Relaxed structures from a DFT study of these cases:
- bulk polar (Pca21) Hf0.5Zr0.5O2; ordered alloy, stress-free
- bulk bcc Mo; stress-free
- a shorted capacitor of polar (Pca21) Hf0.5Zr0.5O2 (001) between Mo(110) electrodes; 8 cation planes thick, ordered alloy, bcc Mo strained to fit the film, abrupt single-domain model

They can include metastable forms, forms that only their symmetry keeps from distorting, and reference structures, such as a clean host or a free molecule. Many lattices were held, and may come from another functional. Learned potentials proposed many of the starting structures, and made any amorphous part.

A periodic stack of film and electrode (24 Hf, 55 Mo, 95 O and 24 Zr atoms), relaxed in r2SCAN+rVV10 with its third lattice vector free:
198
Lattice="5.2453 0 0 0.0046 15.1053 0 1.4715 2.5957 31.6329" pbc="T T T"
Hf 5.125 5.006 0.037
O 0.797 1.588 0.571
O 3.41 5.994 0.626
O 3.403 11.038 0.651
O 0.778 11.631 0.739
O 3.479 0.977 0.774
O 0.839 6.597 0.81
O 1.435 3.959 1.073
O 4.028 8.593 1.135
O 4.069 3.61 1.186
O 1.388 9.077 1.154
O 4.027 13.623 1.172
O 1.383 14.115 1.178
Hf 0.18 2.57 2.409
Zr 2.768 5.005 2.432
Zr 2.791 10.05 2.438
Hf 0.179 7.691 2.469
Hf 0.184 12.694 2.462
Zr 2.814 15.011 2.493
O 1.937 1.633 3.122
O 4.572 0.933 3.217
O 4.537 5.995 3.16
O 1.916 6.677 3.211
O 4.563 11.019 3.193
O 1.939 11.726 3.195
O 1.184 3.977 3.643
O 3.83 3.624 3.681
O 3.853 8.662 3.7
O 1.221 9.048 3.713
O 3.879 13.663 3.733
O 1.231 14.064 3.745
Hf 5.08 4.969 4.943
Zr 2.468 2.611 4.956
Zr 2.467 7.667 4.997
Hf 5.086 10.009 4.989
Zr 2.464 12.692 5.028
Hf 5.086 15.024 5.015
O 3.309 0.894 5.666
O 0.695 1.63 5.672
O 3.338 5.951 5.669
O 0.696 6.658 5.698
O 3.332 10.978 5.695
O 0.7 11.694 5.734
O 4.043 3.598 6.214
O 1.401 3.997 6.2
O 4.046 8.636 6.253
O 1.395 9.032 6.251
O 4.037 13.654 6.268
O 1.387 14.066 6.3
Hf 5.429 2.644 7.474
Zr 2.802 4.975 7.491
Hf 5.426 7.661 7.508
Zr 2.796 10.014 7.526
Zr 2.802 15.048 7.538
Hf 5.436 12.703 7.559
O 4.589 0.925 8.168
O 1.941 1.674 8.16
O 4.566 5.967 8.213
O 1.95 6.695 8.182
O 1.932 11.712 8.225
O 4.555 11.016 8.275
O 3.874 3.595 8.75
O 1.226 4.008 8.751
O 3.874 8.645 8.793
O 1.233 9.028 8.784
O 3.886 13.672 8.77
O 1.253 14.062 8.877
Zr 2.451 2.631 10.021
Hf 5.076 4.953 10.026
Zr 2.47 7.631 10.041
Hf 5.106 9.984 10.043
Hf 5.066 15.066 10.006
Zr 2.526 12.693 10.098
O 3.243 15.952 10.606
O 0.681 1.627 10.715
O 3.312 5.91 10.696
O 0.678 6.677 10.707
O 0.753 11.688 10.775
O 3.423 10.999 10.861
O 4.019 3.565 11.285
O 1.372 4.004 11.288
O 4.059 8.619 11.323
O 1.41 9.03 11.324
O 4.121 13.686 11.291
Hf 5.459 12.667 12.543
Zr 2.787 15.05 12.518
Hf 5.436 2.634 12.556
Zr 2.812 4.936 12.574
Hf 5.441 7.619 12.565
Zr 2.829 9.943 12.592
O 1.978 1.707 13.137
O 4.615 15.982 13.112
O 4.603 5.905 13.193
O 1.987 6.716 13.159
O 1.933 11.649 13.271
O 4.466 11.095 13.6
O 1.256 14.067 13.657
O 3.898 3.547 13.827
O 1.249 4.018 13.836
O 3.905 13.668 13.782
O 3.915 8.608 13.863
O 1.259 9.016 13.882
Zr 2.683 12.571 15.025
Hf 5.099 15.049 14.967
Zr 2.421 2.627 15.09
Hf 5.045 4.918 15.097
Zr 2.434 7.532 15.101
Hf 5.12 9.869 15.16
O 3.28 15.946 15.507
O 5.886 1.654 15.571
O 3.217 5.787 15.583
O 5.856 6.677 15.676
O 1.115 11.424 15.796
O 1.456 13.911 16.136
O 3.95 3.503 16.39
O 1.241 4.018 16.403
O 3.935 8.583 16.368
O 3.861 11.206 16.362
O 4.094 13.723 16.369
O 1.36 8.903 16.512
Hf 5.533 12.571 17.303
Zr 2.758 15.109 17.467
Hf 5.386 2.568 17.573
Zr 2.779 4.741 17.676
Hf 5.333 7.619 17.653
Zr 2.8 9.862 17.685
O 2.052 1.882 17.83
O 4.638 15.851 17.937
O 4.122 6.125 18.056
O 1.485 6.28 18.417
O 1.687 11.41 18.421
O 1.244 13.965 18.596
Mo 2.043 2.221 19.973
Mo 5.961 10.264 20.046
Mo 4.758 15.898 20.039
Mo 1.448 4.88 20.139
Mo 1.332 7.631 20.14
Mo 3.061 11.767 20.135
Mo 4.369 3.517 20.159
Mo 4.033 6.248 20.169
Mo 3.713 8.967 20.16
Mo 5.301 13.116 20.248
Mo 2.446 14.502 20.27
Mo 5.867 2.809 22.244
Mo 2.988 4.193 22.278
Mo 5.412 5.58 22.286
Mo 2.556 6.941 22.304
Mo 4.969 8.305 22.305
Mo 2.089 9.702 22.274
Mo 4.489 11.042 22.279
Mo 1.589 12.392 22.28
Mo 3.964 13.805 22.293
Mo 1.074 15.212 22.265
Mo 3.46 16.573 22.25
Mo 2.049 2.15 24.436
Mo 2.516 14.491 24.449
Mo 4.895 15.881 24.438
Mo 4.428 3.509 24.453
Mo 1.573 4.861 24.464
Mo 3.98 6.244 24.474
Mo 6.384 7.634 24.469
Mo 3.508 8.997 24.488
Mo 5.885 10.357 24.474
Mo 3.033 11.734 24.463
Mo 5.407 13.11 24.461
Mo 5.849 2.83 26.649
Mo 2.516 6.896 26.636
Mo 3.951 13.788 26.608
Mo 6.374 15.179 26.607
Mo 3.494 16.536 26.605
Mo 3.004 4.204 26.663
Mo 5.395 5.529 26.674
Mo 4.902 8.283 26.665
Mo 2.079 9.72 26.696
Mo 4.444 11.067 26.681
Mo 1.564 12.422 26.687
Mo 6.403 7.622 28.746
Mo 3.592 8.944 28.694
Mo 5.361 13.2 28.736
Mo 4.887 15.757 28.655
Mo 2.15 17.284 28.661
Mo 3.907 6.124 28.843
Mo 4.474 3.398 28.89
Mo 1.424 4.725 28.918
Mo 5.863 10.252 28.917
Mo 3.019 11.914 28.869
Mo 2.457 14.474 28.86
O 2.82 7.578 30.11
O 5.619 6.309 30.237
O 4.861 11.786 30.235
O 2.186 16.057 30.372
O 4.783 16.916 30.407
O 2.108 10.944 30.452
Hf 6.531 17.587 31.536
Zr 4.053 5.132 31.602
Zr 3.915 10.257 31.55
Hf 6.545 12.606 31.576
Zr 3.896 15.309 31.56
